Relaxed surfaces of LiGaS2 (I-42d)

Miller indices refer to the conventional cell with roughly a = 5.6 Å, c = 10.0 Å. A slab's termination, or an adsorbate's site, needn't be the most stable one. Unless it was free, the lattice is the bulk crystal's, which may come from another functional.

A (110) slab (6 Ga, 6 Li and 12 S atoms), relaxed in r2SCAN+rVV10:
24
Lattice="6.4487 0 0 -1.6692 6.2289 0 0 0 24.0319" pbc="T T F"
S -0.694 5.421 6.819
S 3.453 2.435 7.157
Li 1.491 6.212 7.243
Ga 5.41 3.454 7.539
Li -1.595 6.182 8.918
S 0.24 2.334 9
Ga 2.4 3.07 9.068
S 2.584 5.337 9.193
S 3.379 2.223 10.953
Li -0.81 3.068 11.065
S -0.585 5.479 11.069
Ga 1.586 6.177 11.066
Li 2.414 3.068 12.966
S 2.639 5.479 12.963
Ga -1.638 6.177 12.966
S 0.155 2.223 13.079
S -0.64 5.337 14.839
S 3.465 2.334 15.032
Ga 5.625 3.07 14.964
Li 1.63 6.182 15.113
Ga 2.186 3.454 16.493
Li 4.715 6.212 16.789
S 0.229 2.435 16.874
S 2.53 5.421 17.213

A (101) slab (6 Ga, 6 Li and 12 S atoms), relaxed in r2SCAN+rVV10 with the first 8 atoms held:
24
Lattice="5.5517 0 0 -2.7758 5.8207 0 0 0 27.991" pbc="T T F"
Li 2.776 3.173 11.91
S 1.276 1.387 12.52
Li 0 5.422 13.13
S -1.388 3.582 13.838
Ga 0 1.849 14.35
S 4.275 0.063 14.959
Ga 2.776 4.098 15.569
S 1.388 2.365 16.081
S 1.05 4.009 7.448
Li 2.692 5.563 7.368
Li 2.481 2.468 8.498
S 1.406 0.414 8.999
Ga 0.074 4.462 9.38
S -1.269 2.707 10.057
Ga -0.028 0.909 10.713
S 1.374 4.992 11.198
Li 2.785 0.513 16.75
S -1.525 4.579 17.404
Li 0.013 2.867 18.056
S 4.217 0.947 18.678
Ga 2.778 4.954 19.296
Ga 2.442 1.301 19.954
S 1.442 3.264 19.99
S -1.378 5.502 20.968

A (102) slab (12 Ga, 12 Li and 24 S atoms), relaxed in r2SCAN+rVV10:
48
Lattice="5.5517 0 0 0 15.0991 0 0 0 23.6168" pbc="T T F"
S 4.208 1.962 6.74
S 3.937 13.111 6.903
S 4.365 5.599 6.952
S 4.124 9.233 7.204
Li 5.332 14.978 7.161
Li 5.388 11.344 7.27
Ga 5.263 3.608 7.537
Ga 5.278 7.445 7.74
Li 2.888 1.636 8.732
Ga 2.902 13.052 8.814
Li 2.833 5.465 8.891
S 1.375 3.604 9.027
S 1.5 11.186 9.012
S 1.434 14.835 8.976
S 1.48 7.425 9.063
Ga 2.779 9.365 9.061
S 4.346 1.581 10.752
S 4.168 13.005 10.758
Ga 0.06 14.749 10.77
Ga 0.084 3.429 10.923
S 4.246 5.26 10.889
S 4.078 9.12 10.914
Li 0.017 11.05 10.92
Li 0.055 7.264 11.058
Li 2.831 1.404 12.559
S 1.47 3.407 12.728
Ga 2.86 5.239 12.694
Li 2.793 12.717 12.697
S 1.303 14.647 12.703
Ga 2.836 9.018 12.847
S 1.57 7.087 12.865
S 1.393 10.762 12.858
S 4.256 1.243 14.554
S 4.151 5.064 14.59
S 4.209 8.932 14.641
S 4.276 12.581 14.604
Ga 0.003 14.402 14.556
Li 0.057 3.202 14.725
Ga 0.127 10.715 14.802
Li 0.112 7.031 14.885
Ga 2.502 1.223 15.877
Ga 2.487 5.059 16.08
Li 2.612 12.422 16.347
S 1.348 14.533 16.413
Li 2.557 8.788 16.456
S 1.589 3.068 16.665
S 1.161 10.655 16.713
S 1.432 6.705 16.876

A (211) slab (10 Ga, 10 Li and 20 S atoms), relaxed in r2SCAN+rVV10 with the first 16 atoms held:
40
Lattice="6.4487 0 0 -0.7205 10.1345 0 0 0 26.9316" pbc="T T F"
Li 4.894 4.982 11.252
S 2.636 5.727 11.651
Li 4.059 1.351 11.856
S 1.801 2.157 12.109
Ga 2.504 7.854 12.459
S 0.342 8.544 12.663
Ga 1.669 4.222 13.062
S 5.956 4.852 13.412
Li 0.835 0.59 13.665
S 5.026 1.335 14.064
Li 5.728 7.093 14.268
S 3.471 7.899 14.521
Ga 4.894 3.462 14.871
S 2.732 4.152 15.076
Ga 3.338 9.965 15.475
S 1.897 0.46 15.825
S 4.178 0.751 7.084
Li 0.042 0.708 7.326
Ga 3.762 2.291 8.51
S 1.776 3.308 8.477
Li 2.609 9.39 8.816
S 0.294 10.025 9.292
S 5.745 6.485 9.528
Li 1.385 5.493 9.628
Ga 0.796 1.999 10.091
S 5.089 2.794 10.234
Ga 5.735 8.365 10.627
S 3.602 9.207 10.988
Li 2.604 6.351 16.161
S 0.271 6.992 16.493
Li 1.728 2.677 16.802
Ga -0.157 9.104 16.788
S 5.902 3.527 16.894
S 4.355 9.844 17.517
Ga 5.642 5.519 18.025
S 3.559 6.287 18.365
Li 4.863 2.04 18.45
S 2.641 2.517 18.983
Ga 2.269 4.621 19.128
S 0.356 5.415 19.911
